Relaxed structures from a DFT study of the reaction Cl* + H* → HCl(g) (recombinative desorption) at the two atoms of the upper terrace's last dimer (Si-Cl and Si-H) on otherwise H-covered Si(001)-2×1 with rebonded SB steps

They can include metastable forms and reference structures, such as a clean host or a free molecule. Learned potentials proposed many of the starting structures, and made any amorphous part.

A slab (H90Si204), relaxed in r2SCAN+rVV10 with the first 128 atoms held:
294
Lattice="15.3748 0 0 0 30.7495 0 0 0 25" pbc="T T F"
H 1.922 0.789 6
H 5.766 0.789 6
H 9.609 0.789 6
H 13.453 0.789 6
H 1.922 3.055 6
H 5.766 3.055 6
H 9.609 3.055 6
H 13.453 3.055 6
H 1.922 4.633 6
H 5.766 4.633 6
H 9.609 4.633 6
H 13.453 4.633 6
H 1.922 6.899 6
H 5.766 6.899 6
H 9.609 6.899 6
H 13.453 6.899 6
H 1.922 8.476 6
H 5.766 8.476 6
H 9.609 8.476 6
H 13.453 8.476 6
H 1.922 10.742 6
H 5.766 10.742 6
H 9.609 10.742 6
H 13.453 10.742 6
H 1.922 12.32 6
H 5.766 12.32 6
H 9.609 12.32 6
H 13.453 12.32 6
H 1.922 14.586 6
H 5.766 14.586 6
H 9.609 14.586 6
H 13.453 14.586 6
H 1.922 16.164 6
H 5.766 16.164 6
H 9.609 16.164 6
H 13.453 16.164 6
H 1.922 18.43 6
H 5.766 18.43 6
H 9.609 18.43 6
H 13.453 18.43 6
H 1.922 20.007 6
H 5.766 20.007 6
H 9.609 20.007 6
H 13.453 20.007 6
H 1.922 22.273 6
H 5.766 22.273 6
H 9.609 22.273 6
H 13.453 22.273 6
H 1.922 23.851 6
H 5.766 23.851 6
H 9.609 23.851 6
H 13.453 23.851 6
H 1.922 26.117 6
H 5.766 26.117 6
H 9.609 26.117 6
H 13.453 26.117 6
H 1.922 27.695 6
H 5.766 27.695 6
H 9.609 27.695 6
H 13.453 27.695 6
H 1.922 29.961 6
H 5.766 29.961 6
H 9.609 29.961 6
H 13.453 29.961 6
Si 1.922 1.922 6.968
Si 5.766 1.922 6.968
Si 9.609 1.922 6.968
Si 13.453 1.922 6.968
Si 1.922 5.766 6.968
Si 5.766 5.766 6.968
Si 9.609 5.766 6.968
Si 13.453 5.766 6.968
Si 1.922 9.609 6.968
Si 5.766 9.609 6.968
Si 9.609 9.609 6.968
Si 13.453 9.609 6.968
Si 1.922 13.453 6.968
Si 5.766 13.453 6.968
Si 9.609 13.453 6.968
Si 13.453 13.453 6.968
Si 1.922 17.297 6.968
Si 5.766 17.297 6.968
Si 9.609 17.297 6.968
Si 13.453 17.297 6.968
Si 1.922 21.14 6.968
Si 5.766 21.14 6.968
Si 9.609 21.14 6.968
Si 13.453 21.14 6.968
Si 1.922 24.984 6.968
Si 5.766 24.984 6.968
Si 9.609 24.984 6.968
Si 13.453 24.984 6.968
Si 1.922 28.828 6.968
Si 5.766 28.828 6.968
Si 9.609 28.828 6.968
Si 13.453 28.828 6.968
Si 0 1.922 8.327
Si 3.844 1.922 8.327
Si 7.687 1.922 8.327
Si 11.531 1.922 8.327
Si 0 5.766 8.327
Si 3.844 5.766 8.327
Si 7.687 5.766 8.327
Si 11.531 5.766 8.327
Si 0 9.609 8.327
Si 3.844 9.609 8.327
Si 7.687 9.609 8.327
Si 11.531 9.609 8.327
Si 0 13.453 8.327
Si 3.844 13.453 8.327
Si 7.687 13.453 8.327
Si 11.531 13.453 8.327
Si 0 17.297 8.327
Si 3.844 17.297 8.327
Si 7.687 17.297 8.327
Si 11.531 17.297 8.327
Si 0 21.14 8.327
Si 3.844 21.14 8.327
Si 7.687 21.14 8.327
Si 11.531 21.14 8.327
Si 0 24.984 8.327
Si 3.844 24.984 8.327
Si 7.687 24.984 8.327
Si 11.531 24.984 8.327
Si 0 28.828 8.327
Si 3.844 28.828 8.327
Si 7.687 28.828 8.327
Si 11.531 28.828 8.327
Si 0 3.843 9.63
Si 3.843 3.843 9.63
Si 7.687 3.843 9.629
Si 11.531 3.843 9.63
Si 3.868 11.526 9.617
Si 7.674 11.526 9.616
Si 11.557 11.523 9.611
Si 15.359 11.526 9.616
Si 3.863 26.911 9.615
Si 7.667 26.911 9.615
Si 11.551 26.911 9.615
Si 15.355 26.911 9.615
Si 3.87 15.381 9.671
Si 7.666 15.381 9.673
Si 11.545 15.38 9.675
Si 15.345 15.38 9.674
Si 3.878 19.219 9.712
Si 7.656 19.221 9.709
Si 11.565 19.221 9.708
Si 15.344 19.22 9.71
Si 3.868 23.057 9.668
Si 7.662 23.058 9.668
Si 11.556 23.057 9.668
Si 15.35 23.057 9.669
Si 0.001 7.715 9.791
Si 3.845 7.716 9.793
Si 7.683 7.715 9.791
Si 11.531 7.716 9.793
Si 3.845 30.719 9.794
Si 7.685 30.72 9.794
Si 11.533 30.719 9.794
Si 15.373 30.719 9.794
Si 1.922 3.843 10.944
Si 5.765 3.842 10.944
Si 9.609 3.839 10.944
Si 13.453 3.841 10.944
Si 1.926 11.496 10.869
Si 9.621 11.483 10.861
Si 9.608 23.067 10.95
Si 1.921 26.94 10.869
Si 9.609 26.946 10.867
Si 5.772 11.575 10.96
Si 13.456 11.573 10.957
Si 1.921 15.381 10.954
Si 9.603 15.375 10.975
Si 1.923 19.22 11.007
Si 9.611 19.234 11.001
Si 1.921 23.057 10.953
Si 5.765 26.859 10.957
Si 13.453 26.859 10.957
Si 5.769 15.429 11.079
Si 13.442 15.427 11.081
Si 5.765 23.013 11.071
Si 13.452 23.013 11.073
Si 9.605 7.745 11.23
Si 1.922 7.755 11.233
Si 5.763 7.772 11.242
Si 13.456 7.767 11.236
Si 5.769 19.222 11.177
Si 13.453 19.226 11.172
Si 1.922 30.679 11.233
Si 5.765 30.66 11.244
Si 9.609 30.681 11.232
Si 13.453 30.66 11.243
Si 1.924 13.392 12.161
Si 9.609 13.378 12.178
Si 1.921 25.044 12.161
Si 9.608 25.052 12.159
Si 5.765 13.467 12.342
Si 13.459 13.461 12.342
Si 1.923 17.27 12.304
Si 9.604 17.282 12.311
Si 1.921 21.169 12.304
Si 9.607 21.182 12.3
Si 5.765 24.97 12.337
Si 13.451 24.971 12.338
Si 1.922 2.009 12.428
Si 5.765 2.002 12.426
Si 9.609 2.008 12.429
Si 13.453 2.002 12.426
Si 1.922 5.676 12.429
Si 5.765 5.681 12.426
Si 9.608 5.671 12.427
Si 13.453 5.68 12.425
Si 1.923 9.846 12.523
Si 9.596 9.829 12.51
Si 13.462 9.861 12.549
Si 1.921 28.589 12.525
Si 9.608 28.595 12.521
Si 5.762 9.869 12.557
Si 5.767 17.276 12.564
Si 13.459 17.282 12.557
Si 5.766 21.172 12.556
Si 13.451 21.171 12.558
Si 5.764 28.56 12.557
Si 13.454 28.561 12.557
Si -0.002 2.637 13.641
Si 3.845 2.637 13.641
Si 7.685 2.635 13.642
Si 11.533 2.636 13.641
Si -0.001 5.047 13.642
Si 3.845 5.048 13.642
Si 7.685 5.046 13.642
Si 11.532 5.047 13.64
Si 0.067 13.128 13.57
Si 3.781 13.131 13.569
Si 7.743 13.115 13.577
Si 11.488 13.052 13.572
Si 0.061 25.305 13.567
Si 3.781 25.305 13.567
Si 7.749 25.315 13.565
Si 11.467 25.318 13.565
Si 0.025 10.628 13.736
Si 3.819 10.631 13.736
Si 7.701 10.617 13.737
Si 11.507 10.566 13.723
Si 0.023 27.804 13.736
Si 3.82 27.804 13.736
Si 7.711 27.81 13.733
Si 11.506 27.812 13.733
Si 0.119 17.183 13.807
Si 3.727 17.183 13.806
Si 7.802 17.2 13.823
Si 11.426 17.26 13.815
Si 0.115 21.259 13.804
Si 3.728 21.259 13.804
Si 7.803 21.28 13.802
Si 11.41 21.289 13.803
Si 10.623 15.088 14.495
Si 8.4 15.082 14.841
Si 0.712 15.067 14.901
Si 3.132 15.067 14.901
Si 0.711 23.372 14.901
Si 3.132 23.372 14.901
Si 8.397 23.389 14.9
Si 10.816 23.395 14.901
H -0.001 2.111 15.039
H 3.844 2.111 15.039
H 7.686 2.108 15.039
H 11.532 2.11 15.039
H 3.844 5.574 15.039
H 7.687 5.574 15.039
H 11.531 5.574 15.038
H 15.373 5.574 15.039
Si 0.716 19.222 14.982
Si 3.13 19.222 14.982
Si 8.389 19.254 14.99
Si 10.8 19.279 14.998
H 0.039 10.134 15.144
H 3.803 10.139 15.145
H 7.73 10.115 15.142
H 11.49 10.092 15.138
H 0.039 28.296 15.145
H 3.804 28.295 15.145
H 7.727 28.301 15.143
H 11.491 28.303 15.142
H 0.228 15.067 16.314
H 3.614 15.067 16.315
H 0.227 23.371 16.314
H 3.616 23.371 16.314
H 7.908 23.384 16.312
H 11.306 23.387 16.312
H 0.221 19.221 16.392
H 3.623 19.221 16.392
H 7.898 19.256 16.4
H 11.307 19.26 16.402
